Relaxed point defects in Hf2MgAl5 (Pbam)

Each is one defect in a periodic cell, named by the atoms that it adds and removes. Nearby atoms may have rearranged, and its site needn't be the most stable one. Unless it was free, the lattice is the bulk crystal's, which may come from another functional.

One Mg vacancy (Al40Hf16Mg7), relaxed in r2SCAN:
63
Lattice="-5.8031 0 8.2271 0 0 -16.4542 0 -11.6026 0" pbc="T T T"
Al -0.055 -8.735 -14.397
Al 0 -5.801 -14.397
Hf -1.517 -10.107 -12.353
Al -1.375 -1.391 -12.409
Al -1.49 -7.237 -12.342
Hf -1.38 -4.284 -12.346
Al -2.967 -8.727 -10.279
Al -0.059 -8.695 -10.287
Mg -2.902 -5.801 -10.284
Al 0 -5.801 -10.29
Al -2.836 -2.875 -10.289
Al -2.902 0 -10.284
Mg 0 0 -10.296
Al -4.428 -10.211 -8.159
Hf -1.533 -10.105 -8.224
Hf -4.423 -7.319 -8.222
Al -1.49 -7.234 -8.229
Al -4.313 -4.366 -8.225
Hf -1.381 -4.295 -8.228
Hf -4.286 -1.495 -8.215
Al -1.413 -1.431 -8.223
Al -2.942 -8.701 -6.17
Al -0.054 -8.69 -6.17
Mg -2.903 -5.798 -6.17
Al 0 -5.801 -6.17
Al -5.748 -2.867 -6.17
Al -2.854 -2.878 -6.17
Al -2.949 0 -6.17
Mg 0 0 -6.17
Al -4.428 -10.211 -4.182
Hf -1.533 -10.105 -4.117
Hf -4.423 -7.319 -4.119
Al -1.49 -7.234 -4.112
Al -4.313 -4.366 -4.115
Hf -1.381 -4.295 -4.112
Hf -4.286 -1.495 -4.125
Al -1.413 -1.431 -4.118
Al -2.967 -8.727 -2.062
Al -0.059 -8.695 -2.054
Mg -2.902 -5.801 -2.057
Al 0 -5.801 -2.051
Al -5.744 -2.908 -2.06
Al -2.836 -2.875 -2.052
Al -2.902 0 -2.057
Mg 0 0 -2.044
Al -4.39 -10.172 0.004
Hf -1.517 -10.107 0.012
Hf -4.422 -7.308 -0.001
Al -1.49 -7.237 0.002
Al -4.313 -4.368 -0.002
Hf -1.38 -4.284 0.005
Hf -4.27 -1.498 0.003
Al -1.375 -1.391 0.068
Al -2.949 -8.725 2.057
Mg -2.9 -5.804 2.057
Al -5.749 -2.913 2.057
Al -2.861 -2.901 2.057
Al -2.854 0 2.057
Al -4.39 -10.172 4.11
Hf -4.422 -7.308 4.115
Al -4.313 -4.368 4.115
Hf -4.27 -1.498 4.11
Al -5.744 -2.908 6.173

One Hf vacancy (Al40Hf15Mg8), relaxed in r2SCAN:
63
Lattice="-5.8031 0 8.2271 0 0 -16.4542 0 -11.6026 0" pbc="T T T"
Al -0.004 -8.633 -14.446
Al -0.009 -5.808 -14.417
Hf -1.507 -10.104 -12.346
Al -1.503 -7.23 -12.308
Hf -1.404 -4.296 -12.317
Al -1.413 -1.428 -12.342
Al -2.889 -11.595 -10.283
Al -2.968 -8.72 -10.261
Al -0.05 -8.701 -10.275
Al -0.016 -5.805 -10.269
Al -2.86 -2.905 -10.267
Mg -2.977 -5.871 -10.173
Al -4.378 -10.076 -8.227
Hf -1.504 -10.111 -8.227
Al -1.467 -7.259 -8.227
Al -4.345 -4.35 -8.227
Hf -1.386 -4.301 -8.227
Hf -4.287 -1.479 -8.227
Al -1.417 -1.433 -8.227
Mg -2.977 -5.871 -6.281
Mg -5.791 -11.566 -6.181
Al -2.889 -11.595 -6.171
Al -2.968 -8.72 -6.193
Al -0.05 -8.701 -6.179
Al -0.016 -5.805 -6.185
Al -5.768 -2.911 -6.173
Al -2.86 -2.905 -6.187
Al -4.379 -10.161 -4.108
Hf -1.507 -10.104 -4.109
Hf -4.426 -7.303 -4.096
Al -1.503 -7.23 -4.146
Al -4.327 -4.394 -4.138
Hf -1.404 -4.296 -4.138
Hf -4.287 -1.51 -4.136
Al -1.413 -1.428 -4.112
Al -2.937 -8.721 -2.056
Mg -2.888 -5.802 -2.055
Al -5.747 -2.919 -2.061
Al -2.856 -2.886 -2.069
Mg -5.793 -0.004 -2.062
Al -2.895 0.001 -2.063
Al -0.004 -8.633 -2.008
Al -0.009 -5.808 -2.037
Al -4.38 -10.171 0
Hf -1.512 -10.08 0
Hf -4.396 -7.311 0
Al -1.398 -7.212 0
Al -4.316 -4.38 0
Hf -1.4 -4.279 0
Hf -4.279 -1.504 0
Al -1.406 -1.414 0
Al -2.937 -8.721 2.056
Mg -2.888 -5.802 2.055
Al -5.747 -2.919 2.061
Al -2.856 -2.886 2.069
Mg -5.793 -0.004 2.062
Al -2.895 0.001 2.063
Al -4.379 -10.161 4.108
Hf -4.426 -7.303 4.096
Al -4.327 -4.394 4.138
Hf -4.287 -1.51 4.136
Mg -5.791 -11.566 6.181
Al -5.768 -2.911 6.173

One Al vacancy (Al39Hf16Mg8), relaxed in r2SCAN:
63
Lattice="-5.8031 0 8.2271 0 0 -16.4542 0 -11.6026 0" pbc="T T T"
Al -0.078 -8.671 -14.423
Al -0.008 -5.804 -14.402
Hf -1.517 -10.105 -12.363
Al -1.398 -1.419 -12.364
Al -1.502 -7.241 -12.341
Hf -1.38 -4.3 -12.345
Al -2.991 -8.757 -10.259
Al -0.079 -8.689 -10.284
Mg -2.904 -5.821 -10.285
Al -0.006 -5.806 -10.288
Al -2.829 -2.902 -10.294
Al -2.879 -0.016 -10.262
Hf -1.525 -10.117 -8.227
Hf -4.435 -7.311 -8.227
Al -1.519 -7.26 -8.227
Al -4.315 -4.401 -8.227
Hf -1.378 -4.308 -8.227
Hf -4.252 -1.593 -8.227
Al -1.404 -1.432 -8.227
Mg -5.721 -11.521 -6.28
Al -2.991 -8.757 -6.196
Al -0.079 -8.689 -6.171
Mg -2.904 -5.821 -6.169
Al -0.006 -5.806 -6.167
Al -5.752 -2.903 -6.171
Al -2.829 -2.902 -6.16
Al -2.879 -0.016 -6.192
Al -4.39 -10.174 -4.103
Hf -1.517 -10.105 -4.092
Hf -4.432 -7.311 -4.112
Al -1.502 -7.241 -4.113
Al -4.313 -4.371 -4.109
Hf -1.38 -4.3 -4.11
Hf -4.28 -1.494 -4.132
Al -1.398 -1.419 -4.09
Al -2.979 -8.705 -2.06
Mg -2.906 -5.801 -2.058
Al -0.008 -5.804 -2.052
Al -5.744 -2.914 -2.063
Al -2.849 -2.884 -2.063
Mg -5.801 -0.007 -2.06
Al -2.891 -0.008 -2.056
Al -0.078 -8.671 -2.031
Al -4.422 -10.168 0
Hf -1.609 -10.073 0
Hf -4.437 -7.298 0
Al -1.494 -7.226 0
Al -4.315 -4.37 0
Hf -1.387 -4.281 0
Hf -4.271 -1.508 0
Al -1.377 -1.394 0
Al -2.979 -8.705 2.06
Mg -2.906 -5.801 2.058
Al -5.744 -2.914 2.063
Al -2.849 -2.884 2.063
Mg -5.801 -0.007 2.06
Al -2.891 -0.008 2.056
Al -4.39 -10.174 4.103
Hf -4.432 -7.311 4.112
Al -4.313 -4.371 4.109
Hf -4.28 -1.494 4.132
Al -5.752 -2.903 6.171
Mg -5.721 -11.521 6.28
